Relaxed structures from a DFT study of SiH3OCH(CH2N(CH3)2)(CH3) adsorbed on Ni/Si-terminated NiSi(010) (axes b < a < c)

They can include metastable forms and reference structures, such as a clean host or a free molecule. Learned potentials proposed many of the starting structures, and made any amorphous part.

A slab (C5H15NNi40OSi41), relaxed in rev-vdW-DF2 with the first 32 atoms held:
103
Lattice="11.2008 0 0 -5.6004 10.3126 0 0 0 25" pbc="T T F"
Ni 1.742 0.04 6
Ni 7.342 0.04 6
Si -0.473 0.931 6
Si 5.128 0.931 6
Ni 1.058 2.618 6
Ni 6.659 2.618 6
Si 3.273 3.509 6
Si 8.873 3.509 6
Ni 1.742 5.196 6
Ni 7.343 5.196 6
Si -0.473 6.087 6
Si 5.128 6.087 6
Ni 1.058 7.774 6
Ni 6.659 7.774 6
Si -2.328 8.666 6
Si 3.273 8.666 6
Si 2.328 1.647 7.682
Si 7.928 1.647 7.682
Ni -1.058 2.538 7.682
Ni 4.542 2.538 7.682
Si 0.473 4.225 7.682
Si 6.073 4.225 7.682
Ni -1.742 5.117 7.682
Ni 3.858 5.117 7.682
Si -3.273 6.803 7.682
Si 2.328 6.803 7.682
Ni -1.058 7.695 7.682
Ni 4.542 7.695 7.682
Si 0.473 9.382 7.682
Si 6.073 9.382 7.682
Ni -1.742 10.273 7.682
Ni 3.858 10.273 7.682
Ni 1.764 0.043 9.347
Si -0.456 0.939 9.347
Si 8.853 3.519 9.332
Ni 7.332 5.207 9.344
Si -0.456 6.127 9.33
Si 5.126 6.055 9.345
Ni 1.062 7.8 9.35
Ni 6.654 7.775 9.323
Si 3.246 8.681 9.323
Ni 7.337 0.051 9.36
Si 5.124 0.942 9.368
Ni 1.079 2.635 9.392
Ni 6.642 2.627 9.401
Si 3.296 3.521 9.385
Ni 1.762 5.22 9.389
Si -2.317 8.663 9.361
Ni -1.748 5.156 10.949
Ni 4.538 7.668 10.911
Si 2.362 1.61 11.039
Si 8.004 1.637 11.009
Ni -1.065 2.561 10.991
Si 0.42 4.274 10.999
Si 6.059 4.26 11.048
Si -3.312 6.813 11.029
Si 6.049 9.365 10.984
Ni 3.876 10.247 11.018
Ni 3.877 5.131 11.124
Si 2.315 6.862 11.088
Ni -1.076 7.684 11.076
Si 0.518 9.303 11.083
Ni -1.696 10.255 11.068
Ni 4.513 2.564 11.158
Ni 1.697 0.061 12.539
Si 5.331 0.928 12.544
Ni 1.02 2.666 12.474
Ni 6.745 2.676 12.5
Ni 1.692 5.255 12.546
Si -0.405 0.915 12.637
Ni 7.338 5.26 12.585
Ni 6.592 7.839 12.588
Si -2.488 8.629 12.621
Ni 7.477 0.024 12.651
Si 3.122 3.503 12.72
Si 8.863 3.567 12.658
Si -0.448 6.036 12.702
Si 5.172 6.125 12.72
Si 3.42 8.543 12.715
Ni 1.127 7.83 12.854
H 7.776 0.454 14.163
H 0.388 8.011 14.33
O 5.103 0.259 14.372
H 2.6 1.307 14.386
Si 0.969 9.54 14.467
H 5.731 2.89 14.672
N 3.616 3.127 14.821
H 5.161 4.549 14.956
C 3.246 1.709 15.195
C 4.991 3.497 15.221
H 2.859 5.077 15.186
H 1.639 3.776 15.253
C 4.329 0.697 15.547
C 2.67 4.045 15.518
H -2.712 9.382 15.528
H 1.243 9.524 15.938
H 2.61 1.769 16.093
H 5.067 1.129 16.243
C -1.929 9.791 16.184
H 5.129 3.369 16.309
H -1.185 9.004 16.37
H 2.818 3.966 16.609
H -2.376 10.069 17.149

A slab (C5H15NNi40OSi41), relaxed in rev-vdW-DF2 with the first 32 atoms held:
103
Lattice="11.2008 0 0 -5.6004 10.3126 0 0 0 25" pbc="T T F"
Ni 1.742 0.04 6
Ni 7.342 0.04 6
Si -0.473 0.931 6
Si 5.128 0.931 6
Ni 1.058 2.618 6
Ni 6.659 2.618 6
Si 3.273 3.509 6
Si 8.873 3.509 6
Ni 1.742 5.196 6
Ni 7.343 5.196 6
Si -0.473 6.087 6
Si 5.128 6.087 6
Ni 1.058 7.774 6
Ni 6.659 7.774 6
Si -2.328 8.666 6
Si 3.273 8.666 6
Si 2.328 1.647 7.682
Si 7.928 1.647 7.682
Ni -1.058 2.538 7.682
Ni 4.542 2.538 7.682
Si 0.473 4.225 7.682
Si 6.073 4.225 7.682
Ni -1.742 5.117 7.682
Ni 3.858 5.117 7.682
Si -3.273 6.803 7.682
Si 2.328 6.803 7.682
Ni -1.058 7.695 7.682
Ni 4.542 7.695 7.682
Si 0.473 9.382 7.682
Si 6.073 9.382 7.682
Ni -1.742 10.273 7.682
Ni 3.858 10.273 7.682
Ni 7.338 0.05 9.348
Si 5.133 0.905 9.342
Si -0.456 0.957 9.326
Ni 1.059 2.65 9.347
Ni 6.657 2.624 9.334
Si 3.253 3.54 9.324
Si 8.871 3.522 9.348
Si 3.253 8.671 9.336
Ni 1.766 0.037 9.36
Ni 1.735 5.215 9.364
Ni 7.356 5.205 9.354
Si -0.482 6.114 9.369
Si 5.13 6.084 9.361
Ni 1.046 7.781 9.402
Ni 6.678 7.778 9.389
Si -2.292 8.66 9.402
Ni 4.549 2.524 10.924
Si 2.352 1.644 10.986
Si 7.925 1.672 11.028
Ni -1.069 2.558 11.015
Si 6.057 4.22 11.007
Si 2.39 6.774 11.043
Ni 4.528 7.697 10.981
Si 0.478 9.393 11.049
Si 5.996 9.428 10.978
Ni 3.848 10.31 10.967
Si 0.521 4.207 11.084
Ni -1.69 5.123 11.068
Ni 3.86 5.074 11.065
Si -3.247 6.772 11.053
Ni -1.709 10.276 11.115
Ni -1.099 7.727 11.22
Ni 1.645 0.121 12.508
Ni 1.154 7.84 12.535
Ni 6.599 7.835 12.462
Ni 7.376 0.09 12.576
Si 5.25 0.976 12.632
Ni 1.094 2.604 12.572
Ni 6.653 2.692 12.586
Ni 7.321 5.217 12.565
Si -0.267 6.082 12.57
Si 5.211 6.071 12.647
Si -0.491 0.931 12.703
Si 3.285 3.313 12.683
Si 8.781 3.48 12.652
Si -2.528 8.727 12.746
Si 3.287 8.698 12.674
Ni 1.857 5.168 12.77
H 2.645 5.438 14.134
O -0.636 5.625 14.32
H -2.571 6.234 14.394
Si 1.08 5.27 14.829
H 3.11 0.5 14.995
H -0.349 7.936 14.996
N -2.289 8.704 14.951
C -1.71 6.245 15.099
H -4.056 7.517 15.145
H -0.805 10.215 15.072
H -4.311 9.273 15.186
C -1.325 7.69 15.447
C -1.834 10.037 15.414
C -3.643 8.465 15.515
H 0.95 4.008 15.619
H 1.245 6.38 15.824
H -2.261 4.346 15.955
C -2.014 5.362 16.291
H -1.23 7.81 16.543
H -1.867 10.076 16.518
H -3.581 8.454 16.617
H -2.877 5.768 16.839
H -1.159 5.319 16.983

A slab (C5H15NNi40OSi41), relaxed in rev-vdW-DF2 with the first 32 atoms held:
103
Lattice="11.2008 0 0 -5.6004 10.3126 0 0 0 25" pbc="T T F"
Ni 1.742 0.04 6
Ni 7.342 0.04 6
Si -0.473 0.931 6
Si 5.128 0.931 6
Ni 1.058 2.618 6
Ni 6.659 2.618 6
Si 3.273 3.509 6
Si 8.873 3.509 6
Ni 1.742 5.196 6
Ni 7.343 5.196 6
Si -0.473 6.087 6
Si 5.128 6.087 6
Ni 1.058 7.774 6
Ni 6.659 7.774 6
Si -2.328 8.666 6
Si 3.273 8.666 6
Si 2.328 1.647 7.682
Si 7.928 1.647 7.682
Ni -1.058 2.538 7.682
Ni 4.542 2.538 7.682
Si 0.473 4.225 7.682
Si 6.073 4.225 7.682
Ni -1.742 5.117 7.682
Ni 3.858 5.117 7.682
Si -3.273 6.803 7.682
Si 2.328 6.803 7.682
Ni -1.058 7.695 7.682
Ni 4.542 7.695 7.682
Si 0.473 9.382 7.682
Si 6.073 9.382 7.682
Ni -1.742 10.273 7.682
Ni 3.858 10.273 7.682
Si 5.178 0.954 9.311
Si 3.266 3.533 9.341
Si 5.133 6.098 9.34
Ni 6.649 7.782 9.339
Si -2.358 8.635 9.318
Ni 1.726 0.038 9.353
Ni 7.359 0.06 9.36
Si -0.498 0.935 9.387
Ni 1.038 2.629 9.37
Ni 6.681 2.638 9.367
Si 8.891 3.505 9.377
Ni 1.738 5.213 9.35
Ni 7.358 5.194 9.383
Si -0.468 6.086 9.355
Ni 1.057 7.801 9.366
Si 3.272 8.7 9.357
Ni -1.727 10.246 10.858
Si 2.389 1.656 10.967
Ni 4.542 2.539 10.994
Si 0.459 4.233 11.042
Si 6.019 4.248 11.024
Ni 3.861 5.158 11.016
Si -3.244 6.819 11.02
Si 2.298 6.8 11.043
Ni -1.06 7.693 11.007
Ni 4.515 7.713 11.01
Si 6.093 9.345 11.049
Si 7.89 1.582 11.096
Ni -1.09 2.529 11.111
Ni -1.71 5.126 11.089
Si 0.471 9.42 11.07
Ni 3.889 10.276 11.158
Ni 1.891 0.052 12.492
Ni 1.137 2.663 12.507
Ni 7.302 5.261 12.538
Ni 6.503 2.617 12.642
Si 8.682 3.496 12.585
Ni 1.735 5.228 12.592
Ni 1.023 7.829 12.595
Ni 6.714 7.806 12.591
Si 3.134 8.619 12.638
Si 4.946 0.827 12.669
Si -0.227 0.907 12.659
Si 3.233 3.516 12.652
Si -0.395 6.086 12.726
Si 5.171 6.126 12.686
Si -2.31 8.593 12.718
Ni 7.217 0.095 12.838
H 6.204 3.039 14.149
H 7.912 0.231 14.328
O 8.88 2.719 14.321
Si 7.37 1.774 14.456
H -0.383 3.248 14.736
H 1.841 0.276 14.947
H 5.707 8.945 15.06
N -0.195 0.697 15.316
H 1.485 1.989 15.262
C -1.271 2.962 15.332
H 4.03 9.411 15.452
C 1.228 0.961 15.557
H -1.962 4.983 15.628
C 5.087 9.621 15.668
H 7.068 1.759 15.92
C 10.188 1.657 16.073
C -1.706 4.101 16.232
H 9.223 1.189 16.322
H 1.474 0.809 16.628
H 5.287 9.419 16.74
H 8.62 3.818 16.839
H -0.883 4.375 16.908
H -0.525 1.891 17.041

A slab (C5H15NNi40OSi41), relaxed in rev-vdW-DF2 with the first 32 atoms held:
103
Lattice="11.2008 0 0 -5.6004 10.3126 0 0 0 25" pbc="T T F"
Ni 1.742 0.04 6
Ni 7.342 0.04 6
Si -0.473 0.931 6
Si 5.128 0.931 6
Ni 1.058 2.618 6
Ni 6.659 2.618 6
Si 3.273 3.509 6
Si 8.873 3.509 6
Ni 1.742 5.196 6
Ni 7.343 5.196 6
Si -0.473 6.087 6
Si 5.128 6.087 6
Ni 1.058 7.774 6
Ni 6.659 7.774 6
Si -2.328 8.666 6
Si 3.273 8.666 6
Si 2.328 1.647 7.682
Si 7.928 1.647 7.682
Ni -1.058 2.538 7.682
Ni 4.542 2.538 7.682
Si 0.473 4.225 7.682
Si 6.073 4.225 7.682
Ni -1.742 5.117 7.682
Ni 3.858 5.117 7.682
Si -3.273 6.803 7.682
Si 2.328 6.803 7.682
Ni -1.058 7.695 7.682
Ni 4.542 7.695 7.682
Si 0.473 9.382 7.682
Si 6.073 9.382 7.682
Ni -1.742 10.273 7.682
Ni 3.858 10.273 7.682
Ni 7.364 0.05 9.341
Si 5.19 0.921 9.304
Si 3.199 3.525 9.293
Si 5.164 6.114 9.306
Ni 6.669 7.791 9.342
Si -2.35 8.647 9.326
Si 3.274 8.693 9.349
Ni 1.725 0.058 9.359
Si -0.479 0.934 9.357
Ni 1.025 2.635 9.359
Ni 6.695 2.63 9.397
Si 8.894 3.526 9.354
Ni 1.711 5.211 9.39
Ni 7.37 5.203 9.376
Si -0.477 6.066 9.378
Ni 1.049 7.797 9.362
Ni 4.516 2.55 10.853
Ni 3.862 5.169 10.914
Ni -1.753 10.276 10.877
Si 6.004 4.261 10.99
Si -3.232 6.79 11.04
Si 2.333 6.849 11.014
Ni -1.051 7.693 11.014
Ni 4.532 7.716 10.998
Si 7.892 1.535 11.099
Si 2.336 1.712 11.066
Ni -1.099 2.528 11.06
Ni -1.683 5.088 11.147
Si 6.129 9.329 11.054
Si 0.46 9.436 11.069
Ni 3.904 10.277 11.1
Si 0.536 4.096 11.165
Ni 1.894 0.039 12.543
Si -0.163 0.955 12.516
Ni 6.49 2.596 12.483
Ni 7.245 5.243 12.543
Ni 1.849 5.254 12.543
Si 4.96 0.899 12.618
Si 8.605 3.475 12.572
Si 3.437 3.568 12.622
Si -0.294 6.111 12.643
Ni 6.677 7.763 12.59
Ni 1.083 7.869 12.581
Si 5.108 6.068 12.693
Si -2.353 8.56 12.701
Si 3.213 8.645 12.673
Ni 7.226 0.095 12.885
Ni 1.313 2.672 12.9
O 9.008 2.779 14.194
H -0.719 4.164 14.448
H 1.39 10.119 14.393
Si 7.796 1.414 14.621
N 1.185 2.712 15.106
C -1.224 3.431 15.104
H 1.746 0.668 15.177
H -0.447 1.411 15.262
H 3.101 1.827 15.256
H 1.063 4.833 15.319
H 6.749 2.161 15.392
H 2.701 4.157 15.392
C 2.074 1.633 15.592
C -0.183 2.423 15.6
H 8.716 0.855 15.669
C 1.658 3.988 15.69
H 8.493 4.859 15.754
C -1.984 4.158 16.195
H 2.05 1.585 16.699
H -0.17 2.407 16.71
H 8.681 3.453 16.847
H 1.596 3.947 16.796
H -1.276 4.731 16.813

A slab (C5H15NNi40OSi41), relaxed in rev-vdW-DF2 with the first 32 atoms held:
103
Lattice="11.2008 0 0 -5.6004 10.3126 0 0 0 25" pbc="T T F"
Ni 1.742 0.04 6
Ni 7.342 0.04 6
Si -0.473 0.931 6
Si 5.128 0.931 6
Ni 1.058 2.618 6
Ni 6.659 2.618 6
Si 3.273 3.509 6
Si 8.873 3.509 6
Ni 1.742 5.196 6
Ni 7.343 5.196 6
Si -0.473 6.087 6
Si 5.128 6.087 6
Ni 1.058 7.774 6
Ni 6.659 7.774 6
Si -2.328 8.666 6
Si 3.273 8.666 6
Si 2.328 1.647 7.682
Si 7.928 1.647 7.682
Ni -1.058 2.538 7.682
Ni 4.542 2.538 7.682
Si 0.473 4.225 7.682
Si 6.073 4.225 7.682
Ni -1.742 5.117 7.682
Ni 3.858 5.117 7.682
Si -3.273 6.803 7.682
Si 2.328 6.803 7.682
Ni -1.058 7.695 7.682
Ni 4.542 7.695 7.682
Si 0.473 9.382 7.682
Si 6.073 9.382 7.682
Ni -1.742 10.273 7.682
Ni 3.858 10.273 7.682
Si -0.445 0.94 9.32
Ni 1.061 2.631 9.334
Si 3.247 3.499 9.319
Si 8.861 3.539 9.336
Ni 1.733 5.215 9.347
Si 5.16 6.105 9.321
Si 3.248 8.666 9.341
Ni 1.763 0.036 9.391
Ni 7.329 0.042 9.389
Si 5.137 0.917 9.364
Ni 6.65 2.645 9.363
Ni 7.347 5.217 9.351
Si -0.479 6.102 9.361
Ni 1.042 7.788 9.354
Ni 6.676 7.789 9.364
Si -2.309 8.664 9.374
Ni 3.847 5.115 10.898
Ni 9.465 0.004 10.969
Si 2.36 1.659 11.027
Si 7.938 1.685 11.012
Ni -1.064 2.556 10.974
Ni 4.544 2.559 11.003
Si 0.523 4.183 11.034
Ni 4.518 7.675 10.998
Si 6.011 9.377 11.018
Si 6.069 4.284 11.07
Ni -1.719 5.113 11.062
Si -3.312 6.741 11.087
Si 2.294 6.828 11.073
Ni -1.087 7.678 11.104
Si 0.506 9.283 11.127
Ni -1.692 10.277 11.098
Ni 1.686 0.088 12.52
Ni 7.393 0.108 12.543
Si 5.271 0.983 12.626
Ni 1.094 2.635 12.595
Ni 6.687 2.707 12.575
Ni 1.852 5.187 12.575
Si -0.253 6.026 12.565
Si -2.505 8.665 12.587
Si 3.255 8.697 12.602
Si -0.448 0.953 12.671
Si 3.268 3.432 12.716
Si 8.828 3.469 12.667
Si 4.972 5.972 12.692
Ni 6.517 7.764 12.657
Ni 7.267 5.25 12.823
Ni 1.141 7.801 12.838
H 6.252 8.112 14.206
H 8.028 5.356 14.265
O -2.256 7.879 14.382
Si 7.449 6.893 14.45
H -0.222 9.809 14.768
N 0.73 7.973 15.149
H 3.019 0.188 15.193
H 2.213 9.483 15.306
H -0.449 6.215 15.364
H 2.825 7.812 15.418
H 1.298 5.988 15.543
C -0.309 8.976 15.49
C -1.756 8.532 15.611
C 2.004 8.482 15.706
C 0.465 6.666 15.775
H 7.203 6.813 15.924
C -2.64 9.72 15.969
H -3.69 9.414 16.07
H -1.848 7.751 16.382
H -0.078 9.402 16.489
H 1.942 8.537 16.812
H 0.37 6.762 16.876
H -2.316 10.155 16.925
